Relaxed structures: amorphous Ge40Se55Te5

A learned potential made each cell by melting and quenching, and DFT then relaxed it at 0 K.

A cell of the glass, with its volume free (Ge40Se55Te5), relaxed in r2SCAN+rVV10:
100
Lattice="14.254 0 0 0 14.254 0 0 0 14.254" pbc="T T T"
Se 4.115 7.835 0.056
Se 7.63 6.055 0.421
Se 4.243 0.465 0.555
Se 10.143 13.975 0.644
Se 10.54 3.642 0.715
Ge 7.622 13.089 0.851
Ge 13.771 13.287 1.1
Te 7.16 2.339 1.461
Ge 12.159 5.167 1.491
Ge 8.654 10.843 1.463
Se 1.426 11.894 1.458
Ge 2.453 14.001 1.91
Se 0.445 1.075 1.977
Se 2.944 4.312 1.996
Se 11.266 7.278 2.041
Ge 0.869 5.376 2.081
Ge 11.581 12.903 2.27
Ge 6.385 4.802 2.595
Se 1.354 7.593 2.554
Se 7.129 9.436 2.652
Se 10.761 10.718 2.739
Ge 3.632 6.557 2.901
Se 13.329 4.436 3.407
Se 7.229 13.32 3.375
Se 8.54 5.503 3.59
Se 3.919 10.705 3.795
Ge 6.248 11.235 3.934
Se 3.386 0.204 4.087
Se 11.582 14.03 4.302
Ge 2.733 12.394 5.03
Se 0.408 11.94 5.053
Te 2.349 3.36 5.192
Se 9.946 7.904 5.212
Ge 9.923 12.285 5.186
Se 9.33 2.332 5.421
Se 5.811 3.656 5.355
Se 2.768 5.879 5.502
Ge 8.097 4.327 5.554
Se 6.01 7.773 5.871
Se 13.851 8.063 5.876
Se 7.386 10.632 5.965
Ge 5.004 5.664 6.406
Ge 11.669 8.47 6.718
Ge 8.189 7.617 6.845
Se 11.728 10.891 6.887
Se 14.094 1.435 7.266
Ge 0.887 11.416 7.342
Se 3.081 12.436 7.363
Ge 9.12 1.782 7.729
Ge 1.56 3.033 7.677
Se 8.409 5.408 7.672
Ge 0.433 8.983 7.935
Te 10.032 13.613 7.852
Se 2.723 8.355 8.135
Ge 7.1 10.852 8.354
Se 0.587 5.022 8.541
Se 7.005 2.239 8.628
Se 4.769 5.302 8.737
Se 10.787 3.166 8.781
Se 11.52 7.367 8.796
Se 8.543 8.994 8.786
Ge 2.591 6.201 9.103
Se 3.187 2.176 9.18
Ge 7.911 12.935 9.336
Ge 5.835 0.179 9.364
Se 4.933 10.649 9.381
Ge 11.815 11.141 9.412
Se 14.032 12.444 9.408
Ge 13.877 0.638 9.475
Ge 13.037 8.951 9.823
Ge 11.75 1.69 10.352
Ge 1.719 1.177 10.764
Se 2.561 13.254 11.286
Se 6.817 7.738 11.375
Ge 5.285 9.549 11.426
Se 10.042 0.594 11.527
Se 2.482 6.211 11.477
Se 8.141 11.844 11.457
Se 12.609 3.616 11.592
Se 8.573 3.725 11.711
Ge 10.314 10.725 11.739
Se 6.078 0.792 11.781
Te 1.399 10.134 12.033
Ge 13.917 8.083 12.084
Ge 3.227 8.403 12.097
Se 10.857 6.722 12.255
Se 1.68 2.581 12.642
Se 5.105 4.395 12.674
Ge 10.587 4.398 12.729
Ge 4.458 13.601 12.677
Ge 11.072 13.02 12.751
Se 13.424 13.688 12.995
Ge 5.802 6.602 13.214
Te 5.125 11.214 13.548
Ge 13.712 2.387 13.717
Ge 7.197 3.865 13.673
Se 12.733 9.674 13.651
Se 8.922 9.369 13.811
Ge 10.995 8.19 14.14
Se 14 5.236 14.185

A cell of the glass, with its volume free (Ge40Se55Te5), relaxed in r2SCAN+rVV10:
100
Lattice="14.184 0 0 0 14.184 0 0 0 14.184" pbc="T T T"
Se 12.632 4.057 0.003
Ge 5.055 8.827 0.057
Ge 11.546 6.147 0.182
Ge 10.802 11.974 0.284
Se 13.478 7.476 0.606
Se 4.175 3.578 0.686
Ge 14.139 12.997 0.961
Ge 0.337 5.228 1.238
Te 3.08 7.588 1.229
Se 6.21 10.615 1.186
Ge 9.812 1.383 1.325
Se 12.694 10.975 1.619
Se 7.216 0.723 1.95
Se 9.933 6.094 1.924
Ge 4.394 13.282 2.322
Se 2.338 11.952 2.578
Se 3.513 1.454 3.14
Se 6.405 7.539 3.185
Ge 12.933 7.795 3.249
Se 9.548 9.464 3.18
Ge 7.183 9.787 3.183
Se 13.464 14.168 3.192
Se 6.537 4.165 3.254
Se 9.844 13.193 3.259
Se 10.667 2.409 3.411
Ge 11.071 4.7 3.448
Ge 5.898 1.924 3.544
Se 13.426 5.276 3.621
Se 1.013 8.699 3.763
Ge 12.036 12.094 3.918
Ge 1.135 13.103 4.282
Se 3.052 5.379 4.411
Se 6.554 11.447 4.793
Ge 8.689 12.486 5.199
Ge 2.469 0.748 5.266
Ge 2.249 7.387 5.286
Ge 5.936 7.294 5.477
Ge 9.567 9.012 5.515
Ge 6.417 4.818 5.562
Se 1.049 2.588 5.673
Ge 10.458 5.374 5.749
Ge 6.166 1.032 5.82
Se 0.581 11.37 5.792
Se 4.11 8.693 6.085
Se 11.36 7.595 6.173
Se 8.262 0.232 6.592
Se 10.066 11.096 6.59
Se 12.227 0.039 6.667
Se 8.483 4.426 6.654
Se 5.371 3.062 6.845
Ge 2.566 4.538 6.811
Se 7.68 8.283 6.765
Te 4.22 13.815 6.796
Se 12.023 4.005 6.952
Se 1.041 6.709 7.229
Ge 13.815 12.738 7.504
Ge 13.851 1.715 7.753
Se 1.19 14.111 8.594
Se 2.552 10.539 8.829
Se 12.888 11.106 8.969
Se 1.258 3.605 9.329
Ge 11.485 4.336 9.265
Te 5.193 5.422 9.281
Ge 2.29 8.138 9.293
Se 10.079 8.884 9.38
Se 5.99 8.952 9.424
Se 9.341 5.181 9.847
Se 9.515 12.654 9.842
Se 12.804 6.154 10.113
Se 5.624 12.687 10.166
Ge 0.707 10.715 10.279
Ge 3.252 4.165 10.415
Se 7.862 1.743 10.479
Te 12.105 2.107 10.481
Ge 10.648 6.979 10.686
Ge 4.414 7.559 10.68
Se 0.589 8.506 11.033
Ge 9.774 10.58 11.003
Ge 7.63 13.596 10.961
Ge 6.003 10.524 11.129
Se 4.227 2.123 11.229
Ge 12.687 12.954 11.443
Ge 14.13 3.677 11.757
Se 0.831 12.274 12.037
Ge 9.984 1.249 12.165
Se 2.331 5.513 12.187
Ge 6.886 3.091 12.439
Se 11.727 10.695 12.37
Se 7.973 10.138 12.474
Se 4.131 10.28 12.585
Se 10.052 7.333 12.949
Te 6.36 6.759 13.228
Se 0.799 1.752 13.324
Ge 3.087 2.063 13.327
Se 7.81 13.352 13.319
Se 9.271 3.131 13.669
Ge 6.374 1.015 13.862
Ge 4.028 5.731 13.861
Se 12.089 14.108 13.864
Se 4.136 14.128 13.97

A cell of the glass, with its volume free (Ge40Se55Te5), relaxed in r2SCAN+rVV10:
100
Lattice="14.2645 0 0 0 14.2645 0 0 0 14.2645" pbc="T T T"
Se 9.163 5.185 0.093
Ge 6.87 4.809 0.186
Se 5.94 7.029 0.427
Se 0.104 8.334 0.569
Ge 10.569 3.197 0.775
Se 9.187 12.48 0.837
Te 13.68 4.412 1.311
Ge 6.545 12.402 1.308
Se 2.05 1.309 1.472
Ge 3.093 12.232 1.548
Se 12.357 0.382 1.646
Ge 9.941 10.388 1.742
Se 3.625 9.683 1.852
Ge 14.091 1.983 2.043
Ge 1.862 8.109 2.11
Se 2.591 5.815 2.242
Se 6.024 4.016 2.401
Ge 4.935 6.191 2.377
Se 12.154 11.029 2.395
Ge 13.018 8.839 2.507
Se 6.366 0.236 2.627
Se 11.459 7.147 2.816
Se 9.224 2.608 2.887
Ge 8.406 4.935 3.126
Se 8.365 9.568 3.368
Se 1.44 12.299 3.477
Se 0.594 8.591 4.143
Se 5.781 7.428 4.214
Te 14.095 2.533 4.547
Ge 2.583 10.363 4.495
Ge 10.949 3.822 4.645
Se 9.477 13.017 4.583
Ge 7.177 13.592 4.595
Ge 10.478 7.532 5.137
Se 5.59 11.858 5.145
Ge 9.308 10.732 5.239
Ge 2.698 13.803 5.293
Se 4.134 3.994 5.71
Se 11.377 9.789 5.794
Te 8.56 4.746 5.926
Ge 0.391 0.439 5.997
Se 12.479 6.037 5.977
Ge 4.766 6.366 6.048
Se 6.895 1.237 6.078
Se 10.861 1.677 6.075
Se 12.946 13.009 6.216
Ge 1.678 4.913 6.662
Se 2.677 7.193 6.686
Se 2.445 11.873 6.923
Ge 8.79 2.521 7.409
Se 8.273 10.547 7.378
Ge 6.195 11.701 7.459
Ge 0.15 11.821 7.63
Se 6.261 7.136 7.687
Se 14.169 9.469 7.694
Se 3.788 0.7 7.998
Se 0.128 1.825 8.007
Ge 4.294 3.004 7.964
Ge 6.094 14.211 8.02
Ge 12.066 1.995 8.137
Ge 12.192 5.911 8.287
Se 0.184 6.39 8.892
Se 2.369 3.926 9.02
Se 6.192 3.676 9.079
Se 10.853 7.627 9.223
Se 11.332 3.943 9.323
Ge 4.471 7.036 9.287
Se 11.073 11.177 9.328
Ge 12.53 9.328 9.422
Ge 5.293 10.612 9.54
Se 3.301 9.214 9.559
Se 10.967 0.541 9.707
Se 0.351 12.764 9.827
Te 7.189 1.043 10.11
Ge 12.312 12.932 10.312
Ge 4.006 4.91 10.644
Se 4.288 12.485 10.645
Se 8.139 12.883 10.591
Ge 7.298 9.436 10.743
Ge 0.087 6.914 11.236
Se 5.862 7.461 11.314
Se 13.694 9.189 11.491
Ge 6.243 12.548 11.962
Se 3.248 1.351 12.123
Se 2.314 6.548 12.104
Ge 3.768 8.75 12.103
Se 12.919 5.495 12.389
Se 13.909 1.552 12.503
Se 6.086 3.424 12.74
Se 11.996 12.563 12.661
Ge 9.298 11.056 12.916
Se 6.612 10.418 12.978
Se 9.941 1.627 13.165
Ge 0.541 4.073 13.173
Ge 1.577 0.422 13.53
Ge 11.954 0.527 13.556
Se 6.388 14.107 13.727
Te 1.326 12.14 13.768
Ge 4.659 1.871 14.073
Se 9.965 8.983 14.156

A cell of the glass, with its volume free (Ge40Se55Te5), relaxed in r2SCAN+rVV10:
100
Lattice="14.2397 0 0 0 14.2397 0 0 0 14.2397" pbc="T T T"
Se 4.179 2.229 0.014
Ge 5.857 5.995 0.139
Ge 12.099 9.365 0.308
Ge 1.892 5.73 0.394
Ge 8.635 8.601 0.391
Se 10.424 3.615 0.51
Ge 4.036 4.403 0.802
Se 13.228 12.222 0.95
Se 9.964 10.704 0.955
Se 6.044 11.837 1.053
Se 4.552 7.775 1.226
Se 7.419 1.666 1.405
Ge 3.847 12.448 1.435
Se 2.36 10.386 1.469
Se 0.26 2.324 2.022
Ge 9.994 5.675 1.958
Se 7.337 5.741 2.111
Ge 9.547 2.128 2.2
Se 11.144 0.358 2.349
Ge 7.224 8.25 2.563
Se 13.033 8.876 2.649
Ge 12.6 6.271 2.677
Te 1.117 6.226 2.936
Se 3.93 3.789 3.183
Ge 9.884 10.363 3.351
Se 3.262 13.524 3.371
Ge 12.794 1.591 3.521
Ge 1.587 3.685 3.473
Se 9.388 8.106 3.768
Se 12.123 10.499 4.178
Se 9.322 3.274 4.283
Se 7.491 14.009 4.278
Ge 8.56 12.001 4.714
Ge 11.635 3.403 4.826
Se 12.334 5.65 5.012
Se 13.783 14.232 5.002
Ge 4.694 12.574 5.195
Se 1.28 3.533 5.819
Se 6.506 6.395 5.909
Te 2.719 10.478 5.888
Se 7.231 10.473 6.014
Se 3.52 0.336 6.223
Se 6.233 2.515 6.197
Se 10.427 12.309 6.236
Ge 14.046 1.761 6.534
Ge 8.199 0.811 6.579
Se 2.919 6.655 6.632
Se 10.366 8.396 7.035
Se 11.932 2.702 7.067
Se 13.749 7.901 7.072
Ge 9.254 10.455 7.223
Ge 1.788 12.983 7.212
Ge 6.988 4.518 7.307
Ge 5.02 6.891 7.703
Se 9.293 4.861 7.886
Se 6.679 13.593 8.033
Ge 4.994 1.156 8.087
Ge 1.327 7.068 8.352
Ge 3.332 10.057 8.364
Se 0.667 1.023 8.591
Ge 12.127 8.748 8.599
Ge 2.502 2.75 8.73
Se 5.487 8.978 8.709
Se 12.763 11.055 8.794
Se 5.518 5.003 9.116
Se 10.934 0.017 9.258
Te 0.374 4.832 9.374
Te 3.195 12.36 9.448
Se 8.794 10.924 9.498
Se 7.488 2.285 9.897
Se 1.964 8.712 9.863
Ge 10.886 11.982 9.898
Ge 9.175 3.853 10.057
Ge 9.163 7.676 10.207
Ge 7.811 14.052 10.449
Se 11.62 7.704 10.646
Se 11.38 3.346 10.843
Se 2.419 2.086 11.189
Ge 11.064 1.074 11.424
Ge 1.699 4.36 11.615
Se 8.775 5.601 11.725
Te 5.473 14.139 11.838
Ge 4.836 2.708 11.922
Se 3.689 5.507 11.885
Ge 6.475 6.763 11.91
Se 0.358 11.153 12.037
Se 4.064 10.281 12.187
Se 10.731 11.674 12.238
Se 13.215 0.596 12.337
Se 7.886 8.89 12.324
Ge 6.173 11.623 12.796
Ge 12.826 12.561 12.84
Se 9.331 0.609 12.958
Ge 8.2 2.79 13.543
Se 0.221 4.401 13.464
Se 1.267 7.743 13.453
Ge 3.262 8.955 13.904
Se 2.576 13.614 14.007
Se 10.545 7.179 14.229
Ge 1.12 11.796 14.179

A cell of the glass, with its volume free (Ge40Se55Te5), relaxed in r2SCAN+rVV10:
100
Lattice="14.257 0 0 0 14.257 0 0 0 14.257" pbc="T T T"
Ge 3.254 5.744 0.121
Se 7.309 2.862 0.302
Ge 0.901 13.298 0.477
Ge 12.415 6.031 0.608
Ge 10.655 8.802 0.648
Ge 4.375 10.971 0.574
Se 0.532 1.37 0.721
Ge 0.604 9.663 0.842
Se 5.125 13.551 0.757
Ge 7.728 13.112 0.933
Se 10.678 0.796 1.038
Se 3.595 3.746 1.361
Se 3.441 7.75 1.442
Se 0.233 5.667 1.72
Ge 10.855 3.012 1.799
Te 2.09 11.8 2.261
Se 10.438 11.785 2.347
Ge 7.43 1.567 2.465
Se 11.163 6.857 2.53
Se 8.048 9.164 2.844
Ge 5.808 10.281 2.806
Ge 14.187 1.458 3
Se 6.507 5.964 3.15
Ge 11.028 13.946 3.136
Se 9.003 3.618 3.16
Ge 13.458 6.94 3.431
Ge 3.293 0.498 3.49
Se 12.537 3.175 3.504
Ge 4.42 6.935 3.492
Se 13.337 13.573 3.543
Se 6.736 12.401 3.713
Se 5.312 2.154 3.766
Se 0.158 9.07 3.794
Ge 8.76 11.155 3.9
Se 1.607 2.242 4.379
Se 4.89 8.988 4.774
Se 3.155 5.566 4.858
Se 9.862 0.349 5.041
Ge 7.216 7.715 5.167
Ge 10.484 2.771 5.283
Ge 5.435 4.524 5.394
Se 13.71 5.998 5.592
Se 3.683 13.582 5.701
Se 10.027 6.229 5.867
Ge 5.646 0.847 6.011
Se 9.643 11.088 6.039
Ge 14.235 8.29 6.063
Se 8.016 3.008 6.642
Se 0.073 13.116 6.818
Ge 1.848 0.707 7.007
Se 12.394 9.441 6.969
Ge 7.88 9.637 6.971
Se 1.988 8.679 7.19
Te 13.03 2.287 7.282
Se 6.312 6.342 7.338
Se 4.405 2.765 7.375
Ge 8.432 5.279 7.4
Ge 10.961 7.67 7.601
Se 1.535 4.916 8.199
Se 6.608 11.463 8.235
Ge 8.336 13.408 8.426
Ge 6.491 2.616 8.545
Ge 13.593 4.307 8.827
Se 9.191 8.63 8.795
Ge 1.578 7.173 8.988
Ge 0.333 13.145 9.121
Se 6.296 0.354 9.173
Ge 12.201 6.305 9.247
Se 2.123 0.308 9.518
Ge 12.131 1.739 9.684
Ge 9.22 4.511 9.658
Se 0.603 10.892 9.911
Se 9.816 2.196 9.979
Se 3.539 7.404 10.214
Se 13.893 7.565 10.348
Te 12.28 13.542 10.338
Se 6.96 4.098 10.391
Ge 6.607 11.162 10.677
Se 13.565 3.172 10.922
Ge 8.62 12.546 10.947
Se 10.585 5.93 11.002
Ge 3.233 5.072 11.069
Se 6.572 8.829 11.183
Se 4.602 12.243 11.378
Te 10.241 10.711 11.961
Se 4.371 1.774 12.137
Ge 0.904 11.391 12.163
Se 1.884 13.532 12.572
Se 7.943 14.249 12.587
Ge 5.545 14.005 12.673
Ge 8.227 9.286 12.827
Se 5.161 5.509 12.885
Se 1.487 5.678 12.878
Se 1.997 9.518 13.043
Se 12.525 7.866 13.439
Ge 5.142 3.248 13.871
Se 11.288 4.141 14.007
Se 8.818 7.351 13.976
Te 13.183 11.683 13.967
Se 7.025 10.913 14.113

A cell of the glass, with its volume free (Ge40Se55Te5), relaxed in r2SCAN+rVV10:
100
Lattice="14.2566 0 0 0 14.2566 0 0 0 14.2566" pbc="T T T"
Ge 8.071 7.779 0.154
Ge 5.57 2.6 0.303
Se 13.399 6.539 0.62
Se 10.14 4.961 0.743
Te 11.255 12.818 1.29
Se 4.086 1.163 1.381
Ge 8.24 3.654 1.366
Se 6.095 4.684 1.384
Ge 6.651 11.417 1.694
Ge 11.169 1.274 1.8
Se 0.248 10.346 1.864
Ge 13.916 13.18 2.128
Ge 13.507 8.187 2.32
Se 7.74 9.337 2.313
Se 4.465 10.813 2.427
Se 13.575 1.625 2.558
Se 11.155 8.37 2.691
Ge 10.38 6.08 2.844
Se 7.529 12.978 3.267
Se 8.576 2.568 3.412
Ge 5.376 0.92 3.535
Se 4.434 7.166 3.693
Ge 5.669 9.183 3.659
Se 8.224 6.429 3.815
Se 0.587 7.083 3.956
Se 11.83 4.695 4.07
Se 13.903 12.818 4.596
Se 3.355 0.138 4.813
Ge 13.196 0.789 4.776
Ge 7.675 4.289 4.831
Ge 5.351 3.174 4.859
Se 10.458 11.125 4.988
Se 10.828 0.858 5.053
Ge 8.138 11.644 5.181
Se 2.433 10.527 5.371
Se 3.268 4.257 5.674
Ge 1.122 8.622 5.68
Ge 4.111 6.408 5.948
Te 6.682 9.634 5.973
Ge 10.903 5.344 6.153
Ge 10.553 13.111 6.296
Se 0.013 2.139 6.36
Se 10.12 7.587 6.363
Se 9.136 3.873 6.731
Se 6.201 1.909 6.841
Se 13.46 9.486 6.78
Ge 4.393 0.38 6.905
Se 8.281 13.21 6.97
Se 6.167 6.293 7.16
Se 2.35 7.353 7.332
Ge 0.722 0.092 7.636
Se 12.792 5.501 7.625
Se 5.02 12.369 7.553
Ge 12.073 7.762 7.687
Ge 3.253 10.21 7.774
Se 12.061 12.663 8.05
Se 2.851 1.309 8.472
Ge 5.148 4.416 8.747
Se 10.567 1.943 8.994
Ge 5.753 8.044 9.131
Te 1.009 11.327 9.119
Ge 9.266 5.601 9.286
Se 11.552 8.656 9.846
Ge 11.552 14.234 9.804
Se 7.405 3.975 9.926
Ge 5.691 12.269 9.926
Ge 13.75 3.391 10.103
Se 7.988 7.61 10.176
Se 7.773 11.168 10.263
Te 14.093 0.538 10.363
Se 1.911 3.902 10.384
Se 4.571 6.274 10.463
Ge 14.052 9.044 10.561
Se 5.715 0.172 10.78
Ge 3.288 0.599 10.926
Se 4.24 10.749 10.983
Ge 2.483 12.397 11.008
Ge 9.419 2.556 11.141
Se 13.878 6.213 11.431
Se 10.214 5.035 11.578
Se 10.406 13.251 11.614
Ge 6.801 5.95 11.712
Ge 11.603 7.142 12.117
Se 4.857 3.058 12.343
Se 12.864 10.259 12.434
Ge 13.621 2.654 12.479
Ge 7.41 10.464 12.546
Ge 2.59 3.691 12.624
Se 2.1 8.833 13.086
Ge 12.352 13.563 13.122
Te 5.784 8.555 13.165
Ge 0.916 6.806 13.332
Se 1.704 12.513 13.335
Se 9.435 9.586 13.356
Se 11.628 1.894 13.464
Ge 0.552 10.489 13.706
Se 6.8 12.433 13.835
Se 1.173 2.294 13.93
Se 2.905 5.669 13.88
Se 7.814 1.845 14.136
